Relaxed crystal structures

ZnGe2P2 (I41/amd), relaxed in r2SCAN+rVV10:
{"group": "I4_1/amd", "origin": 1, "cell": {"a": 3.858, "c": 27.366}, "sites": [["Zn", "4a", 0, 0, 0], ["P", "8e", 0, 0, 0.2016], ["Ge", "8e", 0, 0, 0.4014]]}

ZnSnP2 (Pna21), relaxed in r2SCAN+rVV10:
{"group": "Pna2_1", "cell": {"a": 6.875, "b": 7.942, "c": 6.553}, "sites": [["Zn", "4a", 0.0855, 0.6249, 0], ["Sn", "4a", 0.0836, 0.1251, -0.0006], ["P", "4a", 0.089, 0.1363, 0.3841], ["P", "4a", 0.0758, 0.6138, 0.3621]]}

HgZnGe2P4 (I-4), relaxed in r2SCAN+rVV10:
{"group": "I-4", "cell": {"a": 5.562, "c": 10.793}, "sites": [["Zn", "2a", 0, 0, 0], ["Hg", "2c", 0, 0.5, 0.25], ["Ge", "2b", 0, 0, 0.5], ["Ge", "2d", 0, 0.5, 0.75], ["P", "8g", 0.2672, 0.2377, 0.1198]]}

ZnSnP2 (P3m1), relaxed in r2SCAN+rVV10:
{"group": "P3m1", "cell": {"a": 3.815, "c": 6.494}, "sites": [["Sn", "1a", 0, 0, 0], ["Zn", "1c", "2/3", "1/3", 0.442], ["P", "1b", "1/3", "2/3", 0.2856], ["P", "1c", "2/3", "1/3", 0.7997]]}
